Relaxed surfaces of YGeSi (Cmcm)

Miller indices refer to the conventional cell with roughly a = 4.0 Å, b = 15.9 Å, c = 3.9 Å. A slab's termination, or an adsorbate's site, needn't be the most stable one. Unless it was free, the lattice is the bulk crystal's, which may come from another functional.

A (041) slab (10 Ge, 10 Si and 10 Y atoms), relaxed in r2SCAN:
30
Lattice="3.9435 0 0 1.9717 11.3004 0 0 0 30.671" pbc="T T F"
Si 3.943 5.215 8.603
Y 1.972 3.136 9.263
Ge 3.943 0.832 9.552
Y 1.972 6.882 10.101
Ge 1.972 9.824 10.372
Si 3.943 4.793 10.891
Si 3.943 2.499 11.395
Ge 3.943 8.682 11.675
Y 1.972 0.407 12.054
Y 1.972 4.268 13.035
Ge 1.972 7.34 13.27
Si 3.943 2.151 13.712
Si 1.972 11.136 14.157
Ge 3.943 5.996 14.587
Y 3.943 9.079 14.837
Y 1.972 1.654 15.834
Ge 1.972 4.736 16.084
Si 1.972 10.896 16.514
Si 1.972 8.581 16.959
Ge 3.943 3.392 17.401
Y 3.943 6.464 17.636
Y 3.943 10.325 18.617
Ge 1.972 2.05 18.996
Si 1.972 8.233 19.276
Si 1.972 5.939 19.78
Ge 3.943 0.908 20.298
Y 3.943 3.85 20.57
Ge 1.972 9.9 21.119
Y 3.943 7.597 21.408
Si 1.972 5.517 22.068

A (061) slab (10 Ge, 10 Si and 10 Y atoms), relaxed in r2SCAN:
30
Lattice="3.9435 0 0 1.9717 14.1573 0 0 0 29.7731" pbc="T T F"
Si 3.943 3.99 9.401
Ge 1.972 13.68 9.517
Y 1.972 1.823 9.556
Y 1.972 5.272 11.213
Si 3.943 0.788 11.53
Si 3.943 3.138 11.563
Ge 1.972 10.392 11.712
Y 3.943 12.685 11.651
Ge 1.972 8.029 12.113
Ge 3.943 6.701 13.17
Y 1.972 2.144 13.498
Si 1.972 14.099 13.736
Si 1.972 11.766 13.769
Y 3.943 9.576 14.072
Ge 1.972 5.048 14.392
Ge 3.943 3.518 15.381
Y 3.943 13.147 15.701
Si 1.972 8.625 16.037
Si 1.972 10.958 16.004
Y 3.943 6.423 16.275
Ge 1.972 1.866 16.603
Ge 3.943 0.538 17.66
Y 3.943 10.039 18.122
Ge 1.972 12.331 18.061
Si 1.972 5.428 18.21
Si 1.972 7.779 18.244
Y 3.943 3.295 18.56
Y 3.943 6.743 20.217
Ge 1.972 9.044 20.256
Si 1.972 4.577 20.372

A (151) slab (10 Ge, 10 Si and 10 Y atoms), relaxed in r2SCAN:
30
Lattice="5.486 0 0 -1.6006 10.7931 0 0 0 25.7895" pbc="T T F"
Y 2.039 4.842 8.194
Si 0.688 7.364 8.405
Si -0.688 5.51 8.632
Ge 2.215 2.001 9.036
Y 3.421 8.211 9.184
Ge 2.015 10.783 9.589
Ge 0.559 0.294 10.056
Y 4.914 2.992 10.233
Si 3.509 5.692 10.658
Si 2.157 3.8 10.879
Y 0.733 6.538 11.316
Ge -0.674 9.217 11.704
Ge 2.079 9.308 11.797
Y 2.293 1.202 12.333
Si 0.829 3.953 12.818
Si 5.024 1.965 12.971
Y 3.559 4.716 13.456
Ge 2.173 7.403 13.993
Ge -0.56 7.495 14.086
Y 3.519 10.174 14.473
Si 3.696 2.118 14.911
Si 2.343 0.226 15.131
Y 0.938 2.926 15.556
Ge -0.193 5.624 15.734
Ge 2.237 5.928 16.2
Y 0.831 8.5 16.606
Ge 3.637 3.917 16.753
Si 1.054 0.409 17.158
Si 3.564 9.347 17.385
Y 3.813 1.077 17.596

A (010) slab (12 Ge, 12 Si and 12 Y atoms), relaxed in r2SCAN with the first 12 atoms held:
36
Lattice="3.9435 0 0 0 11.4416 0 0 0 29.6407" pbc="T T F"
Si 1.972 2.86 12.592
Si 1.972 6.674 12.592
Si 1.972 10.488 12.592
Y 0 0.953 13.653
Y 0 4.767 13.653
Y 0 8.581 13.653
Ge 1.972 0.953 15.988
Ge 1.972 4.767 15.988
Ge 1.972 8.581 15.988
Ge 0 2.86 16.144
Ge 0 6.674 16.144
Ge 0 10.488 16.144
Ge 1.972 6.37 7.265
Ge 1.972 10.792 7.265
Ge 0 0.911 7.845
Ge 1.972 2.86 7.813
Ge 0 4.81 7.845
Ge 1.972 8.581 8.659
Y 0 6.665 10.139
Y 0 10.497 10.139
Y 0 2.86 10.251
Si 1.972 0.948 11.205
Si 1.972 4.773 11.205
Si 1.972 8.581 11.219
Y 1.972 2.86 18.449
Y 1.972 6.676 18.452
Y 1.972 10.486 18.452
Si 0 0.952 19.493
Si 0 4.769 19.493
Si 0 8.581 19.498
Si 0 2.86 20.93
Si 0 6.674 20.937
Si 0 10.489 20.937
Y 1.972 0.955 21.688
Y 1.972 4.766 21.688
Y 1.972 8.581 21.691
